Relaxed structures: P4/nmm LaOF(100) on Fm-3m Mg2Si(111)

4 cells of LaOF(100) on 5 of Mg2Si(111), with [010] along [1-21]; the film is strained by −3.6% and −4.6% in the plane and +4.1% along its normal. The learned potential PET-MAD placed the film on the substrate, for up to three pairs of terminations. DFT then relaxed up to 6 Å on each side of the interface, with the rest of the substrate held and the rest of the film rigid, and the same atoms of each slab alone.

The interface (36 F, 36 La, 70 Mg, 36 O and 35 Si atoms), relaxed in r2SCAN+rVV10:
213
Lattice="0 7.7426 0 -11.1754 -3.8713 0 0 0 56" pbc="T T F"
Mg -6.705 -1.288 6.72
Mg -8.94 2.584 6.72
Mg -4.47 2.584 6.72
Mg 0 2.583 6.72
Mg -2.235 6.455 6.72
Si -8.94 0.001 7.399
Si -4.47 0.001 7.399
Si 0 0.001 7.399
Si -6.705 3.872 7.399
Si -2.235 3.872 7.399
Mg -8.939 -2.58 8.389
Mg -11.174 1.291 8.389
Mg -6.704 1.291 8.389
Mg -2.234 1.291 8.389
Mg -4.469 5.163 8.389
Mg -8.939 0 10.169
Mg -4.469 0 10.169
Mg 0.001 0 10.169
Mg -6.704 3.872 10.169
Mg -2.234 3.872 10.169
Si -8.94 -2.58 11.101
Si -6.705 1.291 11.101
Si -2.235 1.291 11.101
Si -4.47 5.162 11.101
Si 0.001 5.162 11.101
Mg -6.705 -1.29 11.998
Mg -8.94 2.581 11.998
Mg -4.47 2.581 11.998
Mg 0 2.581 11.998
Mg -2.235 6.452 11.998
Mg -8.94 -2.581 13.822
Mg -6.705 1.29 13.822
Mg -2.235 1.29 13.822
Mg -4.47 5.162 13.822
Mg 0 5.162 13.822
Si -6.705 -1.29 14.735
Si -8.94 2.581 14.735
Si -4.47 2.581 14.735
Si 0 2.581 14.735
Si -2.235 6.452 14.735
Mg -8.94 0 15.647
Mg -4.47 0 15.647
Mg 0 0 15.647
Mg -6.705 3.871 15.647
Mg -2.235 3.871 15.647
Mg -6.705 -1.29 17.472
Mg -8.94 2.581 17.472
Mg -4.47 2.581 17.472
Mg 0 2.581 17.472
Mg -2.235 6.452 17.472
Si -8.94 0 18.385
Si -4.47 0 18.385
Si 0 0 18.385
Si -6.705 3.871 18.385
Si -2.235 3.871 18.385
Mg -8.94 -2.581 19.297
Mg -6.705 1.29 19.297
Mg -2.235 1.29 19.297
Mg -4.47 5.162 19.297
Mg 0 5.162 19.297
Mg -8.94 0 21.122
Mg -4.47 0 21.122
Mg 0 0 21.122
Mg -6.705 3.871 21.122
Mg -2.235 3.871 21.122
Si -8.94 -2.581 22.035
Si -6.705 1.29 22.035
Si -2.235 1.29 22.035
Si -4.47 5.162 22.035
Si 0 5.162 22.035
Mg -6.705 -1.29 22.947
Mg -8.94 2.581 22.947
Mg -4.47 2.581 22.947
Mg 0 2.581 22.947
Mg -2.235 6.452 22.947
Mg -8.94 -2.581 24.772
Mg -6.705 1.29 24.772
Mg -2.235 1.29 24.772
Mg -4.47 5.162 24.772
Mg 0 5.162 24.772
Si -11.165 -1.296 25.683
Si -6.696 -1.296 25.664
Si -8.963 2.58 25.681
Si -4.454 2.588 25.71
Si -2.242 6.454 25.689
Mg -8.915 -0.012 26.625
Mg -0.049 0.009 26.609
Mg -6.719 3.842 26.575
Mg -2.173 3.876 26.601
Mg -4.482 0.015 26.656
Mg -6.663 -1.453 28.394
Mg -11.12 -1.322 28.437
Mg -9.016 2.776 28.377
Mg -4.402 2.901 28.436
Mg -2.27 6.465 28.422
Si -8.87 -0.083 29.335
Mg -6.698 1.325 29.34
Si -6.739 3.875 29.337
Si -4.53 -0.092 29.401
Si -0.09 0.051 29.444
Si -2.098 3.918 29.377
Mg -10.903 1.365 30.098
Mg -2.569 1.401 30.221
Mg -9.024 -2.545 30.492
Mg -3.869 5.412 30.856
F -10.88 1.435 32.139
O -2.463 1.46 32.234
O -8.187 -2.416 32.301
La -6.913 -0.414 32.313
F -5.216 5.362 32.365
O -2.577 5.439 32.419
O -8.046 1.521 32.497
La -6.812 3.401 32.478
La -1.278 3.429 32.485
La -1.173 7.313 32.521
F -5.314 1.481 32.644
F -10.911 -2.316 32.691
La -9.279 -2.363 34.505
O -7.961 -0.479 34.473
F -5.289 -0.483 34.524
O -2.391 -0.402 34.536
F -10.886 -0.346 34.541
La -9.228 1.489 34.48
La -3.729 1.483 34.477
F -10.863 3.359 34.522
O -2.428 3.415 34.491
O -7.984 3.473 34.547
La -3.708 5.395 34.533
F -5.277 3.483 34.555
F -10.837 -2.366 36.607
La -6.835 -0.439 36.626
O -8.122 1.492 36.614
F -5.242 1.5 36.602
O -2.544 1.509 36.635
La -6.841 3.443 36.645
La -1.253 3.437 36.638
O -2.539 5.374 36.622
O -8.128 -2.36 36.651
La -1.246 -0.426 36.653
F -10.841 1.507 36.665
F -5.244 5.374 36.658
La -9.282 -2.371 38.745
F -10.882 -0.429 38.746
O -8.006 -0.428 38.746
F -5.294 -0.429 38.746
O -2.418 -0.428 38.746
La -9.282 1.5 38.745
La -3.694 1.5 38.745
F -10.882 3.442 38.746
O -8.006 3.443 38.746
F -5.294 3.442 38.746
O -2.418 3.443 38.746
La -3.694 5.372 38.745
F -10.838 -2.359 40.858
O -8.127 -2.359 40.858
La -6.848 -0.417 40.858
La -1.261 -0.417 40.858
F -10.838 1.512 40.858
O -8.127 1.513 40.858
F -5.251 1.512 40.858
O -2.539 1.513 40.858
La -6.848 3.454 40.858
La -1.261 3.454 40.858
F -5.251 5.384 40.858
O -2.539 5.384 40.858
La -9.282 -2.371 42.969
F -10.882 -0.429 42.971
O -8.006 -0.428 42.97
F -5.294 -0.429 42.971
O -2.418 -0.428 42.97
La -9.282 1.5 42.969
La -3.694 1.5 42.969
F -10.882 3.442 42.971
O -8.006 3.443 42.97
F -5.294 3.442 42.971
O -2.418 3.443 42.97
La -3.694 5.372 42.969
F -10.835 -2.367 45.084
O -8.133 -2.366 45.087
La -6.847 -0.432 45.064
La -1.26 -0.432 45.064
F -10.835 1.505 45.084
O -8.133 1.505 45.087
F -5.248 1.505 45.084
O -2.545 1.505 45.087
La -6.847 3.44 45.064
La -1.26 3.44 45.064
F -5.248 5.376 45.084
O -2.545 5.377 45.087
F -10.868 -0.432 47.176
O -7.965 -0.432 47.208
F -5.28 -0.432 47.176
O -2.377 -0.432 47.208
F -10.868 3.44 47.176
O -7.965 3.439 47.208
F -5.28 3.44 47.176
O -2.377 3.439 47.208
La -9.268 -2.367 47.256
La -9.268 1.504 47.256
La -3.68 1.504 47.256
La -3.68 5.375 47.256
F -10.834 -2.366 49.205
La -6.821 -0.429 49.206
F -10.834 1.505 49.205
F -5.246 1.505 49.205
La -6.821 3.442 49.206
La -1.234 3.442 49.206
F -5.246 5.376 49.205
La -1.234 7.313 49.206
O -8.017 -2.368 49.299
O -8.017 1.504 49.299
O -2.43 1.504 49.299
O -2.43 5.375 49.299

The strained slab of P4/nmm LaOF(100) alone (36 F, 36 La and 36 O atoms), relaxed in r2SCAN+rVV10:
108
Lattice="0 7.7426 0 -11.1754 -3.8713 0 0 0 30.24" pbc="T T F"
F -10.833 -2.353 6.744
O -8.006 -2.353 6.689
F -10.833 1.519 6.744
O -8.006 1.518 6.689
F -5.245 1.518 6.744
O -2.418 1.519 6.689
F -5.246 5.39 6.744
O -2.418 5.39 6.689
La -6.814 -0.417 6.799
La -1.226 -0.417 6.799
La -6.814 3.454 6.798
La -1.226 3.454 6.798
La -9.27 -2.353 8.718
La -9.27 1.518 8.718
La -3.682 1.519 8.718
La -3.682 5.39 8.718
F -10.863 -0.417 8.803
O -7.964 -0.417 8.777
F -5.275 -0.417 8.804
O -2.376 -0.417 8.777
F -10.863 3.454 8.804
O -7.964 3.454 8.777
F -5.275 3.454 8.803
O -2.376 3.454 8.777
F -10.838 -2.353 10.89
O -8.132 -2.353 10.889
La -6.839 -0.417 10.915
La -1.251 -0.417 10.915
F -10.838 1.518 10.89
O -8.132 1.519 10.889
F -5.25 1.518 10.89
O -2.544 1.518 10.889
La -6.839 3.454 10.915
La -1.251 3.454 10.915
F -5.25 5.39 10.89
O -2.544 5.39 10.889
La -9.286 -2.357 13.006
F -10.886 -0.416 13.007
O -8.01 -0.414 13.007
F -5.298 -0.416 13.007
O -2.422 -0.414 13.007
La -9.286 1.514 13.006
La -3.698 1.514 13.006
F -10.886 3.456 13.007
O -8.01 3.457 13.007
F -5.298 3.456 13.007
O -2.422 3.457 13.007
La -3.698 5.385 13.006
F -10.842 -2.345 15.119
O -8.131 -2.345 15.119
La -6.852 -0.404 15.119
La -1.265 -0.404 15.119
F -10.842 1.526 15.119
O -8.131 1.526 15.119
F -5.255 1.526 15.119
O -2.543 1.526 15.119
La -6.852 3.468 15.119
La -1.265 3.468 15.119
F -5.255 5.397 15.119
O -2.543 5.398 15.119
La -9.286 -2.357 17.23
F -10.886 -0.416 17.231
O -8.01 -0.414 17.231
F -5.298 -0.416 17.231
O -2.422 -0.414 17.231
La -9.286 1.514 17.23
La -3.698 1.514 17.23
F -10.886 3.456 17.231
O -8.01 3.457 17.231
F -5.298 3.456 17.231
O -2.422 3.457 17.231
La -3.698 5.385 17.23
F -10.84 -2.353 19.345
O -8.137 -2.352 19.348
La -6.851 -0.418 19.325
La -1.264 -0.418 19.325
F -10.84 1.518 19.345
O -8.137 1.519 19.348
F -5.252 1.518 19.345
O -2.549 1.519 19.348
La -6.851 3.453 19.325
La -1.264 3.453 19.325
F -5.252 5.39 19.345
O -2.549 5.39 19.348
F -10.872 -0.418 21.437
F -5.284 -0.418 21.437
F -10.872 3.453 21.437
F -5.284 3.453 21.437
La -9.272 -2.353 21.517
O -7.969 -0.419 21.469
O -2.381 -0.419 21.469
La -9.272 1.518 21.517
La -3.685 1.518 21.517
O -7.969 3.453 21.469
O -2.381 3.453 21.469
La -3.685 5.389 21.517
F -10.838 -2.353 23.466
La -6.825 -0.416 23.467
La -1.238 -0.416 23.467
F -10.838 1.518 23.466
F -5.25 1.518 23.466
La -6.825 3.456 23.467
La -1.238 3.456 23.467
F -5.25 5.39 23.466
O -8.021 -2.354 23.56
O -8.021 1.517 23.56
O -2.434 1.517 23.56
O -2.434 5.389 23.56
